Relaxed structures from a DFT study of the ligand transfer F* + SiHCl(CH3)2 → Cl* + SiHF(CH3)2, which hands Cl to a top Zr atom (originally bonded to 6 F) on β-ZrF4(-111)

They can include metastable forms and reference structures, such as a clean host or a free molecule. Learned potentials proposed many of the starting structures, and made any amorphous part.

A slab (C2ClF108H7SiZr27), relaxed in r2SCAN+rVV10 with the first 40 atoms held:
146
Lattice="12.5928 0 0 -5.6259 14.2797 0 0 0 27.5" pbc="T T F"
F 6.562 5.092 6
F 6.148 13.282 6.017
F -0.37 8.184 6.238
F 1.135 10.67 6.421
F 6.27 8.835 6.526
F -0.159 4.394 6.559
F 0.443 13.901 6.705
F 3.51 0.959 6.776
F 0.489 1.557 6.794
F 4.364 11.042 6.801
F -3.847 11.376 6.829
F 8.179 2.036 6.931
F 2.119 6.652 6.933
F -2.265 6.295 7.135
F 5.268 2.695 7.272
Zr 12.093 0.12 7.498
Zr 0.02 9.569 7.461
F -1.667 10.677 7.642
F 10.385 1.208 7.726
Zr 5.885 4.556 7.659
F 4.163 5.598 7.713
Zr 5.387 9.849 7.846
Zr 4.942 0.502 7.925
Zr -1.109 5.087 8.024
F 9.955 3.728 8.215
F 3.912 8.376 8.154
F -2.123 13.208 8.306
F -4.617 13.315 8.34
F 6.993 10.913 8.529
F 7.528 3.866 8.616
F 1.436 8.527 8.563
Zr -3.421 11.593 8.655
F 5.202 13.104 8.728
Zr 8.681 2.07 8.759
F 0.542 6.084 8.799
Zr 2.582 6.747 8.757
F -1.248 8.412 8.835
F 6.688 1.378 8.873
F 6.454 6.139 8.859
F 0.396 10.797 9.154
F 6.275 8.587 9.329
F -0.285 3.618 9.372
F -3.409 9.605 9.403
F 8.819 0.099 9.471
F -0.184 0.938 9.483
F 4.403 10.833 9.536
F 0.041 13.432 9.494
F 4.035 1.576 9.556
F 4.993 4.004 9.553
F 2.628 4.795 9.674
F -1.965 6.072 9.758
F 4.332 6.816 10.074
F 8.291 7.265 10.133
F 10.349 2.164 10.179
F -1.763 11.54 10.173
F 2.151 12.15 10.175
F 1.717 2.492 10.364
Zr -2.42 7.99 10.41
Zr 4.081 12.691 10.385
F -4.261 12.065 10.619
Zr 6.249 7.131 10.718
F 7.929 2.625 10.818
Zr 3.605 3.174 10.763
F 1.869 7.25 10.807
Zr 0.136 11.917 10.84
Zr -0.32 2.306 10.957
F -0.489 7.884 11.138
F 5.963 12.783 11.122
F 6.807 5.162 11.238
F 0.835 9.927 11.415
F 5.576 2.856 11.605
F 5.669 8.985 11.596
F -0.876 4.251 11.716
F -2.533 9.351 11.837
F 0.329 0.488 11.878
F -0.532 13.725 11.907
F 3.733 14.063 11.905
F 4.023 11.32 11.99
F 9.207 4.305 12.138
F 3.491 4.633 12.144
F -2.556 6.709 12.13
F 3.457 1.724 12.183
F 3.141 8.929 12.184
F 5.051 6.67 12.42
F 7.466 7.386 12.413
F -3.079 13.631 12.374
F 10.885 1.919 12.519
Zr 7.26 3.601 12.498
Zr 1.076 8.184 12.476
F -0.963 11.336 12.514
F 1.466 12.112 12.488
Zr -5.016 12.777 12.52
F 0.896 2.817 12.639
F 6.3 11.148 13.112
F -3.759 11.165 13.072
F -0.13 6.495 13.156
Zr -1.778 5.155 13.313
Zr 4.744 9.725 13.256
F 8.193 2.008 13.414
F 2.317 6.725 13.398
Zr 4.123 0.077 13.611
F -0.708 8.868 13.557
F 5.608 13.574 13.582
F 5.517 4.243 13.657
Zr 9.904 0.709 13.874
F 5.369 1.523 13.887
F 7.771 5.164 13.858
F 1.607 9.661 13.927
Zr 4.06 5.757 14.039
Zr -2.1 10.374 13.983
F 9.117 8.741 14.103
F 6.468 8.896 14.225
F 4.111 8.165 14.345
F -4.698 13.239 14.339
F 2.918 13.467 14.286
F 2.464 1.204 14.425
F 10.122 3.693 14.38
F 2.728 4.045 14.42
F -2.093 12.558 14.438
F 0.296 13.346 14.361
F -0.103 4.386 14.47
Zr 7.785 7.225 14.505
F 3.661 10.947 14.493
Zr 1.605 11.756 14.548
F 9.79 6.363 14.641
F -0.486 1.577 14.682
Zr 1.125 2.739 14.735
F 5.901 6.439 14.855
F -0.222 10.929 14.963
F 9.7 1.091 15.697
F 3.584 5.946 15.848
F -2.589 10.355 15.813
F 7.904 7.49 16.359
F 1.91 11.929 16.399
Cl 4.435 0.555 16.491
H -3.82 12.677 16.46
F 1.263 2.819 16.614
H -0.961 11.501 17.256
C -3.809 13.185 17.424
H -4.419 14.087 17.352
Si -2.085 13.57 17.956
C -0.981 12.106 18.162
H -4.268 12.519 18.16
H 0.038 12.404 18.409
H -1.363 11.479 18.972
H 3.575 0.174 19.144

A slab (C2ClF108H7SiZr27), relaxed in r2SCAN+rVV10 with the first 40 atoms held:
146
Lattice="12.5928 0 0 -5.6259 14.2797 0 0 0 27.5" pbc="T T F"
F 6.562 5.092 6
F 6.148 13.282 6.017
F -0.37 8.184 6.238
F 1.135 10.67 6.421
F 6.27 8.835 6.526
F -0.159 4.394 6.559
F 0.443 13.901 6.705
F 3.51 0.959 6.776
F 0.489 1.557 6.794
F 4.364 11.042 6.801
F -3.847 11.376 6.829
F 8.179 2.036 6.931
F 2.119 6.652 6.933
F -2.265 6.295 7.135
F 5.268 2.695 7.272
Zr 12.093 0.12 7.498
Zr 0.02 9.569 7.461
F -1.667 10.677 7.642
F 10.385 1.208 7.726
Zr 5.885 4.556 7.659
F 4.163 5.598 7.713
Zr 5.387 9.849 7.846
Zr 4.942 0.502 7.925
Zr -1.109 5.087 8.024
F 9.955 3.728 8.215
F 3.912 8.376 8.154
F -2.123 13.208 8.306
F -4.617 13.315 8.34
F 6.993 10.913 8.529
F 7.528 3.866 8.616
F 1.436 8.527 8.563
Zr -3.421 11.593 8.655
F 5.202 13.104 8.728
Zr 8.681 2.07 8.759
F 0.542 6.084 8.799
Zr 2.582 6.747 8.757
F -1.248 8.412 8.835
F 6.688 1.378 8.873
F 6.454 6.139 8.859
F 0.396 10.797 9.154
F 6.274 8.587 9.33
F -0.283 3.615 9.369
F -3.409 9.605 9.402
F 8.82 0.1 9.473
F -0.186 0.934 9.484
F 4.404 10.833 9.537
F 0.041 13.432 9.494
F 4.035 1.576 9.556
F 4.992 4.006 9.552
F 2.627 4.794 9.673
F -1.964 6.072 9.758
F 4.332 6.815 10.074
F 8.29 7.265 10.133
F 10.349 2.166 10.177
F -1.763 11.539 10.171
F 2.152 12.15 10.178
F 1.717 2.488 10.363
Zr -2.42 7.991 10.41
Zr 4.083 12.691 10.386
F -4.259 12.066 10.623
Zr 6.249 7.13 10.718
F 7.928 2.622 10.819
Zr 3.604 3.175 10.761
F 1.869 7.249 10.807
Zr 0.136 11.917 10.841
Zr -0.32 2.305 10.955
F -0.489 7.888 11.137
F 5.966 12.781 11.125
F 6.806 5.161 11.239
F 0.839 9.928 11.415
F 5.574 2.858 11.601
F 5.674 8.985 11.598
F -0.878 4.249 11.71
F -2.537 9.349 11.838
F 0.331 0.489 11.88
F -0.531 13.725 11.908
F 3.738 14.062 11.908
F 4.024 11.319 11.992
F 9.204 4.304 12.136
F 3.49 4.634 12.144
F -2.557 6.709 12.129
F 3.458 1.727 12.184
F 3.145 8.927 12.183
F 5.049 6.671 12.419
F 7.467 7.381 12.412
F -3.078 13.635 12.381
F 10.885 1.917 12.515
Zr 7.258 3.597 12.498
Zr 1.076 8.185 12.476
F -0.966 11.333 12.511
F 1.464 12.11 12.49
Zr -5.013 12.778 12.524
F 0.895 2.821 12.636
F -0.131 6.493 13.15
F 6.303 11.147 13.115
F -3.756 11.166 13.078
Zr -1.778 5.153 13.307
Zr 4.746 9.724 13.256
F 8.198 2.008 13.416
F 2.316 6.725 13.4
Zr 4.13 0.084 13.611
F -0.708 8.866 13.556
F 5.613 13.574 13.583
F 5.515 4.242 13.657
Zr 9.911 0.71 13.877
F 5.384 1.528 13.872
F 7.77 5.158 13.859
F 1.612 9.657 13.926
Zr 4.06 5.757 14.038
Zr -2.097 10.374 13.989
F 9.119 8.738 14.109
F 6.471 8.893 14.227
F 4.112 8.165 14.347
F -4.695 13.238 14.347
F 2.924 13.467 14.287
F 2.467 1.213 14.426
F 10.125 3.688 14.375
F 2.727 4.046 14.418
F -2.087 12.564 14.44
F 0.302 13.348 14.362
F -0.104 4.39 14.465
Zr 7.787 7.221 14.502
F 3.663 10.945 14.496
Zr 1.607 11.755 14.55
F 9.792 6.358 14.638
F -0.49 1.578 14.676
Zr 1.121 2.742 14.731
F 5.901 6.437 14.851
F -0.218 10.926 14.952
F 9.709 1.084 15.703
F 3.588 5.943 15.849
F -2.591 10.354 15.816
F 7.904 7.458 16.36
F 1.907 11.933 16.401
Cl 4.418 0.539 16.475
H -3.89 12.782 16.463
F 1.246 2.849 16.609
H -0.997 12.041 17.162
C -3.614 12.962 17.501
Si -1.79 13.165 17.689
H -4.141 13.851 17.855
H -3.946 12.105 18.093
C -1.255 13.63 19.399
H -0.177 13.783 19.451
H 3.873 0.26 19.736
H -1.517 12.824 20.089

A slab (C2ClF108H7SiZr27), relaxed in r2SCAN+rVV10 with the first 40 atoms held:
146
Lattice="12.5928 0 0 -5.6259 14.2797 0 0 0 27.5" pbc="T T F"
F 6.562 5.092 6
F 6.148 13.282 6.017
F -0.37 8.184 6.238
F 1.135 10.67 6.421
F 6.27 8.835 6.526
F -0.159 4.394 6.559
F 0.443 13.901 6.705
F 3.51 0.959 6.776
F 0.489 1.557 6.794
F 4.364 11.042 6.801
F -3.847 11.376 6.829
F 8.179 2.036 6.931
F 2.119 6.652 6.933
F -2.265 6.295 7.135
F 5.268 2.695 7.272
Zr 12.093 0.12 7.498
Zr 0.02 9.569 7.461
F -1.667 10.677 7.642
F 10.385 1.208 7.726
Zr 5.885 4.556 7.659
F 4.163 5.598 7.713
Zr 5.387 9.849 7.846
Zr 4.942 0.502 7.925
Zr -1.109 5.087 8.024
F 9.955 3.728 8.215
F 3.912 8.376 8.154
F -2.123 13.208 8.306
F -4.617 13.315 8.34
F 6.993 10.913 8.529
F 7.528 3.866 8.616
F 1.436 8.527 8.563
Zr -3.421 11.593 8.655
F 5.202 13.104 8.728
Zr 8.681 2.07 8.759
F 0.542 6.084 8.799
Zr 2.582 6.747 8.757
F -1.248 8.412 8.835
F 6.688 1.378 8.873
F 6.454 6.139 8.859
F 0.396 10.797 9.154
F 6.277 8.594 9.333
F -0.28 3.617 9.371
F -3.406 9.604 9.395
F 8.812 0.097 9.465
F -0.173 0.944 9.477
F 4.402 10.833 9.537
F 0.054 13.414 9.465
F 4.046 1.558 9.576
F 5.015 3.984 9.569
F 2.644 4.788 9.678
F -1.96 6.074 9.758
F 4.334 6.815 10.073
F 8.292 7.268 10.137
F 10.354 2.156 10.176
F -1.764 11.545 10.172
F 2.15 12.14 10.175
F 1.73 2.49 10.364
Zr -2.414 7.996 10.417
Zr 4.075 12.692 10.383
F -4.274 12.041 10.615
Zr 6.249 7.143 10.72
F 7.939 2.641 10.807
Zr 3.615 3.167 10.763
F 1.868 7.269 10.805
Zr 0.135 11.918 10.833
Zr -0.317 2.307 10.957
F -0.48 7.91 11.133
F 5.955 12.773 11.12
F 6.798 5.166 11.226
F 0.814 9.954 11.436
F 5.654 8.987 11.604
F 5.589 2.808 11.656
F -0.863 4.245 11.717
F -2.541 9.37 11.829
F -0.492 13.801 11.848
F 0.301 0.481 11.875
F 3.734 14.072 11.899
F 4.011 11.325 11.994
F 9.226 4.316 12.129
F 3.519 4.62 12.141
F -2.54 6.717 12.132
F 3.451 1.719 12.202
F 3.133 8.934 12.194
F -3.102 13.622 12.314
F 5.053 6.668 12.422
F 7.467 7.394 12.411
F 10.879 1.933 12.519
Zr 7.285 3.627 12.486
Zr 1.077 8.191 12.496
F -1.002 11.434 12.529
F 1.446 12.161 12.484
Zr 7.559 12.767 12.518
F 0.916 2.789 12.638
F -0.112 6.497 13.113
F 6.296 11.143 13.112
F -3.752 11.185 13.095
Zr -1.756 5.16 13.322
Zr 4.731 9.731 13.269
F 8.161 2.011 13.411
F 2.35 6.706 13.361
Zr 4.105 0.047 13.524
F -0.71 8.909 13.518
F 5.58 13.566 13.59
F 5.542 4.237 13.656
F 7.783 5.18 13.846
Zr 9.907 0.724 13.874
F 1.608 9.726 13.906
Zr 4.068 5.74 14.031
Zr -2.097 10.394 14.007
F 9.124 8.755 14.111
F 5.098 1.52 14.235
F 6.464 8.899 14.229
F -4.713 13.266 14.318
F 2.897 13.496 14.282
F 10.117 3.697 14.375
F 2.743 4.027 14.405
F -0.09 4.36 14.424
F 4.099 8.178 14.363
F 0.266 13.397 14.362
F 2.484 1.152 14.523
Zr 7.794 7.237 14.505
F 3.665 10.972 14.5
Zr 1.597 11.788 14.543
F -2.125 12.653 14.483
F 9.797 6.37 14.632
F -0.486 1.571 14.679
Zr 1.145 2.708 14.733
F 5.903 6.444 14.84
F -0.236 10.979 14.949
F 9.689 1.114 15.693
F -2.588 10.385 15.82
F 3.618 5.912 15.855
Cl 0.445 7.395 15.992
F 7.898 7.458 16.363
F 1.908 11.937 16.394
F 1.234 2.939 16.6
H 3.577 8.175 16.972
H 2.643 9.664 17.238
C 2.876 8.677 17.639
Si 1.346 7.661 17.872
H 2.367 5.427 17.968
H 0.73 5.4 18.636
C 1.653 5.979 18.579
H 3.367 8.824 18.605
H 0.33 8.4 18.658
H 2.059 6.068 19.59
